Computed properties of NiAl4Ge (P4/mmm)

NiAl4Ge was derived from PtAl4Si (P4/mmm; itself a constructed crystal) by replacing Pt by Ni, then replacing Si by Ge.

r2SCAN: meta-GGA DFT (our DFT code), gave the structure
HSE06: hybrid DFT (our DFT code), relaxed for itself
PBEsol: plane-wave DFT (our DFT code), relaxed for itself
RPA@r2SCAN: random-phase approximation (VASP), at the r2SCAN geometry

Computing times, on virtual CPUs of a shared AMD EPYC server
Method | k-points | One run
r2SCAN (our DFT code) | 10×10×6 | 40 s on 1 CPU
PBEsol (our DFT code) | 10×10×6 | 25 s on 1 CPU
TM (VASP) | 10×10×6 | not given
LAK (VASP) | 10×10×6 | not given
HSE06 (our DFT code) | 8×8×5 | 46 s on 2 CPUs
RPA@r2SCAN (VASP) | n/a | not given
PBEsol+DMFT (w2dynamics) | 10×10×8 | not given
One run is the wall time to compute the 6-atom cell from scratch, at fixed geometry with those k-points, plus any analysis of its bands, orbitals and charges, which differs between methods. The RPA's time for a cell covers about twenty starts of its program, on the primitive cell and several k-meshes, which count as one run. DMFT's k-points and times are for primitive cells, which can have fewer atoms, and one run covers its bands and all the iterations of its loop.

The properties listed below are for a state with no moment on Ni. The RPA's numerical error is about 5 meV per atom in a crystal with a clear gap and 15 in one without, or at times three times that, so it doesn't resolve smaller differences. Its formation energies count from magnetic elements whose own energies can be 0.1 to 0.2 eV per atom off. HSE06 tends to make a metal's bands too wide and its moments too large, so a GGA is often nearer to measurement. The density of states is a broadened average over interpolated bands, and can be 20% or more from the value at the Fermi level itself.

Property | r2SCAN | HSE06 | PBEsol | RPA@r2SCAN
Formation energy (eV/atom) | −0.261 | −0.270 | −0.248 | −0.250
Volume per atom (Å³) | 16.66 | 16.67 | 16.66 | n/a
Bulk modulus (GPa) | n/a | 97 | 95 | n/a
Density of states at E_F (states/eV per atom) | 0.28 | 0.25 | 0.32 | n/a
Highest phonon at Γ (cm⁻¹) | 372 | 366 | 356 | n/a

It has no band gap in r2SCAN. It has none in HSE06 either. Dynamical mean-field theory (PBEsol+DMFT in w2dynamics; U = 8.5 eV and J = 0.93 eV on Ni d) describes the paramagnet at 600 K. Such results depend on U and J. The paramagnet is a Fermi liquid. It has a mass enhancement of 1.0 and no large unscreened d moment.

At 0 K, r2SCAN finds no imaginary vibration at the zone centre.

Tetragonal, P4/mmm (No. 123), with a = 4.040 Å, c = 6.122 Å
Al 4i (0, 1/2, 0.218)
Ge 1d (1/2, 1/2, 1/2)
Ni 1a (0, 0, 0)